Relaxed surfaces of Cs2SnF2Br2 (Pnma)

Miller indices refer to the conventional cell with roughly a = 10.1 Å, b = 17.7 Å, c = 5.1 Å. A slab's termination, or an adsorbate's site, needn't be the most stable one. Unless it was free, the lattice is the bulk crystal's, which may come from another functional.

A (010) slab (8 Br, 8 Cs, 8 F and 4 Sn atoms), relaxed in r2SCAN:
28
Lattice="5.1157 0 0 0 10.2315 0 0 0 31.1638" pbc="T T F"
Br 1.271 1.283 8.19
Br 1.287 6.398 8.19
Cs 3.8 3.782 8.903
Cs 3.873 8.898 8.903
Sn 1.081 1.172 11.115
F 3.089 1.577 11.108
F 0.73 3.189 11.103
Sn 1.476 6.288 11.115
F 4.585 6.693 11.108
F 1.828 8.305 11.103
Cs 3.821 3.826 13.413
Cs 3.853 8.942 13.413
Br 1.29 1.328 14.094
Br 1.268 6.443 14.094
Br 3.848 3.788 17.07
Br 3.825 8.904 17.07
Cs 1.263 1.29 17.751
Cs 1.295 6.405 17.751
Sn 3.639 3.944 20.049
Sn 4.034 9.06 20.049
F 3.288 1.927 20.061
F 0.531 3.539 20.056
F 4.386 7.043 20.061
F 2.027 8.655 20.056
Cs 1.242 1.333 22.261
Cs 1.316 6.449 22.261
Br 3.829 3.833 22.973
Br 3.845 8.949 22.973

A (010) slab (8 Br, 8 Cs, 8 F and 4 Sn atoms), relaxed in r2SCAN:
28
Lattice="5.1157 0 0 0 10.2315 0 0 0 34.1255" pbc="T T F"
Sn 1.222 6.35 8.482
F 1.33 8.337 8.576
F 4.318 6.415 8.789
Cs 3.925 9.115 10.285
Cs 3.961 3.77 10.66
Br 1.393 1.392 11
Br 1.475 6.317 11.185
Br 3.955 8.884 14.012
Br 3.962 3.845 14.215
Cs 1.392 1.265 14.648
Cs 1.408 6.444 14.907
F 2.032 8.761 16.889
F 4.355 7.072 17.01
Sn 4.048 9.093 16.963
F 3.318 1.957 17.115
F 0.526 3.645 17.236
Sn 3.626 3.977 17.163
Cs 1.15 1.328 19.218
Cs 1.165 6.381 19.478
Br 3.711 8.961 19.911
Br 3.718 3.768 20.114
Br 1.083 1.202 22.941
Br 1.165 6.508 23.125
Cs 3.712 8.886 23.465
Cs 3.748 3.999 23.841
F 3.356 1.299 25.336
F 1.228 3.221 25.549
Sn 1.336 1.234 25.644

A (201) slab (24 Br, 24 Cs, 24 F and 12 Sn atoms), relaxed in r2SCAN with the first 30 atoms held:
84
Lattice="14.4694 0 0 0 17.7455 0 0 0 27.0584" pbc="T T F"
F 4.604 4.436 11.634
F 9.866 13.309 11.807
F 4.708 13.309 12.044
F 1.485 4.436 12.439
F 1.896 13.309 12.543
Sn 7.296 4.436 13.323
Br 0.027 1.481 13.549
Cs 3.585 2.185 13.532
Cs 10.855 2.185 13.496
Cs 3.585 6.688 13.532
Cs 10.855 6.688 13.496
Br 0.027 7.392 13.549
Br 3.598 10.354 13.502
Br 10.825 10.354 13.51
Cs 7.268 11.058 13.526
Sn 11.059 13.309 13.468
Cs 7.268 15.56 13.526
Br 3.598 16.265 13.502
Br 10.825 16.265 13.51
Br 7.254 1.481 13.556
Sn 14.263 4.436 13.59
Br 7.254 7.392 13.556
Cs 14.467 11.058 13.562
Cs 14.467 15.56 13.562
Sn 3.557 13.309 13.736
F 8.957 4.436 14.516
F 9.367 13.309 14.62
F 6.144 4.436 15.014
F 0.987 4.436 15.251
F 6.248 13.309 15.425
F 8.725 13.309 8.868
F 12.723 13.309 8.943
F 5.602 13.309 9.021
F 5.689 4.436 9.114
Sn 10.865 4.436 9.515
Cs 10.798 11.132 9.723
Cs 10.798 15.486 9.723
Br 10.991 1.529 9.839
Sn 3.772 4.436 9.785
Br 10.991 7.344 9.839
Sn 0.067 13.309 9.837
Br 3.783 1.481 9.938
Cs 7.318 2.013 9.93
Cs 7.318 6.86 9.93
Br 3.783 7.392 9.938
Br 7.235 10.353 9.918
Br 14.444 10.376 9.949
Br 14.444 16.242 9.949
Br 7.235 16.266 9.918
Cs 0.131 2.007 10.038
Cs 0.131 6.866 10.038
Cs 3.722 11.086 9.966
Cs 3.722 15.532 9.966
F 12.827 4.436 10.06
Sn 7.241 13.309 10.238
F 10.201 4.436 11.437
F 13.492 13.309 11.579
F 11.83 4.436 15.479
F 0.651 13.309 15.622
Sn 3.612 4.436 16.82
Cs 10.722 10.88 17.02
F 12.495 13.309 16.999
Cs 10.722 15.738 17.02
Br 3.618 1.48 17.141
Br 10.878 1.504 17.11
Cs 7.13 2.214 17.093
Cs 7.13 6.659 17.093
Br 3.618 7.393 17.141
Br 10.878 7.369 17.11
Br 7.07 10.354 17.12
Cs 3.535 10.885 17.128
Cs 3.535 15.733 17.128
Br 7.07 16.264 17.12
Sn 10.786 4.436 17.222
Br 14.331 10.402 17.219
Br 14.331 16.216 17.219
Cs 0.055 2.259 17.336
Cs 0.055 6.614 17.336
Sn 7.08 13.309 17.274
Sn 14.457 13.309 17.544
F 5.164 13.309 17.945
F 5.25 4.436 18.037
F 12.599 4.436 18.115
F 2.128 4.436 18.191

A (401) slab (40 Br, 40 Cs, 40 F and 20 Sn atoms), relaxed in r2SCAN with the first 76 atoms held:
140
Lattice="17.7455 0 0 0 22.878 0 0 0 30.5662" pbc="T T F"
F 4.436 11.227 12.343
Sn 13.309 6.076 12.431
Br 10.354 6.311 12.396
Br 16.265 6.311 12.396
Br 10.354 17.74 12.392
Br 16.265 17.74 12.392
Sn 13.309 17.853 12.6
F 4.436 8.402 12.76
F 13.309 11.258 12.766
F 4.436 1.106 13.002
F 13.309 8.045 12.988
F 13.309 0.749 13.231
F 4.436 20.771 13.225
Sn 4.436 14.176 13.39
Br 1.481 2.84 13.594
Br 7.392 2.84 13.594
Cs 11.058 2.873 13.598
Cs 15.56 2.873 13.598
Sn 4.436 3.075 13.56
Br 1.481 14.289 13.599
Br 7.392 14.289 13.599
Cs 11.058 14.266 13.575
Cs 15.56 14.266 13.575
F 13.309 20.802 13.647
F 4.436 15.803 14.631
Sn 13.309 10.652 14.719
Cs 2.185 10.854 14.681
Cs 6.688 10.854 14.681
Br 10.354 10.886 14.684
Br 16.265 10.886 14.684
Cs 2.185 22.338 14.703
Cs 6.688 22.338 14.703
Br 10.354 22.316 14.679
Br 16.265 22.316 14.679
Sn 13.309 22.429 14.888
F 4.436 12.977 15.048
F 13.309 15.834 15.053
F 4.436 5.681 15.29
F 13.309 12.621 15.276
F 4.436 2.468 15.513
F 13.309 5.325 15.518
Sn 4.436 18.751 15.678
Sn 4.436 7.65 15.847
F 13.309 2.499 15.935
Br 1.481 7.416 15.882
Br 7.392 7.416 15.882
Cs 11.058 7.448 15.885
Cs 15.56 7.448 15.885
Cs 11.058 18.842 15.863
Cs 15.56 18.842 15.863
Br 1.481 18.864 15.887
Br 7.392 18.864 15.887
F 4.436 20.378 16.919
Cs 2.185 4.036 16.991
Cs 6.688 4.036 16.991
Br 10.354 4.013 16.967
Br 16.265 4.013 16.967
Sn 13.309 15.227 17.007
Cs 2.185 15.429 16.969
Cs 6.688 15.429 16.969
Br 10.354 15.462 16.972
Br 16.265 15.462 16.972
Sn 13.309 4.126 17.176
F 4.436 17.553 17.336
F 13.309 20.41 17.341
F 4.436 10.257 17.578
F 13.309 17.196 17.564
F 4.436 7.044 17.801
F 13.309 9.901 17.806
Sn 4.436 0.449 17.966
Sn 4.436 12.226 18.135
Br 1.481 0.562 18.175
Br 7.392 0.562 18.175
F 13.309 7.075 18.223
Br 1.481 11.991 18.17
Br 7.392 11.991 18.17
F 13.309 3.025 8.653
Sn 4.436 4.95 8.712
Br 1.48 4.837 9.047
Br 7.392 4.837 9.047
Cs 10.973 4.888 9.126
Cs 15.645 4.888 9.126
F 4.436 3.049 9.487
Sn 13.309 1.56 10.074
Br 10.375 1.623 10.196
Br 16.243 1.623 10.196
Cs 2.056 1.551 10.294
Cs 6.816 1.551 10.294
F 13.309 6.656 10.454
F 4.436 5.702 10.594
F 13.309 18.989 10.904
Sn 4.436 9.64 11.104
F 4.436 18.958 11.152
Sn 4.436 20.983 11.209
F 13.309 3.149 11.344
Br 1.451 9.684 11.366
Br 7.422 9.684 11.366
Br 1.481 20.993 11.364
Br 7.391 20.993 11.364
Cs 11.075 21.044 11.382
Cs 15.543 21.044 11.382
Cs 10.96 9.634 11.465
Cs 15.658 9.634 11.465
F 13.309 15.963 11.872
Cs 2.155 6.311 12.349
Cs 6.717 6.311 12.349
Cs 2.057 17.66 12.491
Cs 6.816 17.66 12.491
Cs 10.93 0.642 18.076
Cs 15.688 0.642 18.076
Cs 11.028 11.991 18.217
Cs 15.59 11.991 18.217
F 4.436 2.339 18.694
Cs 2.087 8.669 19.102
Cs 6.786 8.669 19.102
Br 10.324 8.618 19.2
Br 16.294 8.618 19.2
F 4.436 15.153 19.222
Cs 2.202 20.136 19.184
Cs 6.671 20.136 19.184
Br 10.354 20.187 19.203
Br 16.264 20.187 19.203
Sn 13.309 20.197 19.358
F 13.309 22.222 19.414
Sn 13.309 8.662 19.462
F 4.436 22.192 19.663
F 13.309 12.6 19.972
F 4.436 11.646 20.112
Cs 10.929 16.751 20.272
Cs 15.689 16.751 20.272
Br 1.502 16.679 20.37
Br 7.371 16.679 20.37
Sn 4.436 16.742 20.492
F 13.309 15.253 21.08
Cs 2.1 13.414 21.44
Cs 6.772 13.414 21.44
Br 10.353 13.465 21.519
Br 16.265 13.465 21.519
Sn 13.309 13.352 21.854
F 4.436 15.277 21.913

A (111) slab (24 Br, 24 Cs, 24 F and 12 Sn atoms), relaxed in r2SCAN with the first 30 atoms held:
84
Lattice="11.4391 0 0 2.2878 18.3259 0 0 0 29.6262" pbc="T T F"
Cs 10.86 4.056 12.575
Cs 2.868 8.557 12.621
Br 6.265 13.898 12.763
Sn 7.428 1.636 12.943
F 9.387 10.79 12.98
F 9.381 1.485 13.531
Br 10.836 7.6 13.512
Cs 2.868 12.917 13.745
Cs 6.261 17.44 13.71
F 1.636 1.387 13.91
Br 7.463 4.44 13.908
Sn 11.044 10.491 14.14
Br 2.892 16.473 14.639
F 6.871 1.145 14.85
Cs 3.974 3.474 14.834
Cs 7.466 7.998 14.792
F 4.569 10.327 14.776
Br 10.836 13.324 14.988
Sn 0.395 0.981 15.486
Br 3.977 7.032 15.718
F 9.803 10.084 15.716
Cs 7.466 12.358 15.916
Cs 10.86 16.88 15.881
Br 0.604 3.871 16.114
F 2.058 9.986 16.096
F 2.053 0.681 16.647
Sn 4.012 9.835 16.683
Br 7.463 15.899 16.863
Cs 8.572 2.914 17.006
Cs 12.019 7.415 17.051
Br 8.155 15.049 8.197
Sn 9.715 2.925 8.443
Cs 5.253 9.991 8.56
F 7.754 2.577 8.784
Cs 6.037 0.09 9.104
Br 1.924 8.837 9.093
Br 9.529 5.435 9.337
Cs 5.092 14.253 9.468
F 4.218 2.461 9.641
F 11.26 11.609 9.552
Sn 1.831 11.677 9.668
F 10.097 2.213 10.3
Cs 9.893 9.159 10.347
Br 5.092 17.637 10.306
Cs 6.13 4.565 10.422
F 7.343 11.373 10.428
Br 13.106 14.461 10.681
Sn 2.717 2.189 10.975
Cs 9.621 13.589 11.094
Br 6.405 8.134 11.216
F 4.685 11.233 11.175
F 1.604 11.129 11.606
Cs 13.186 17.923 11.58
Br 2.89 5.005 11.776
Sn 6.442 11.018 12.224
F 4.202 1.816 12.325
Br 9.713 17.104 12.361
F 7.238 9.655 17.302
Br 4.014 12.693 17.265
Sn 4.997 0.453 17.403
Br 8.55 6.466 17.85
F 9.836 0.343 18.02
Cs 11.981 11.874 18.046
Br 5.035 3.337 18.411
F 6.754 0.238 18.451
Cs 4.106 16.208 18.532
Sn 8.723 9.283 18.651
Br 12.061 15.336 18.945
F 4.097 0.098 19.199
Cs 5.31 6.906 19.204
Cs 1.547 2.313 19.279
F 1.343 9.258 19.326
Br 8.635 12.16 19.32
F 7.221 9.01 19.985
Sn 11.896 18.12 19.958
F 2.468 18.188 20.074
Cs 8.635 15.544 20.158
Br 1.91 6.036 20.29
Br 9.515 2.634 20.533
Cs 5.403 11.381 20.522
F 3.686 8.894 20.843
Cs 6.186 1.481 21.066
Sn 1.724 8.546 21.183
Br 5.573 14.748 21.429
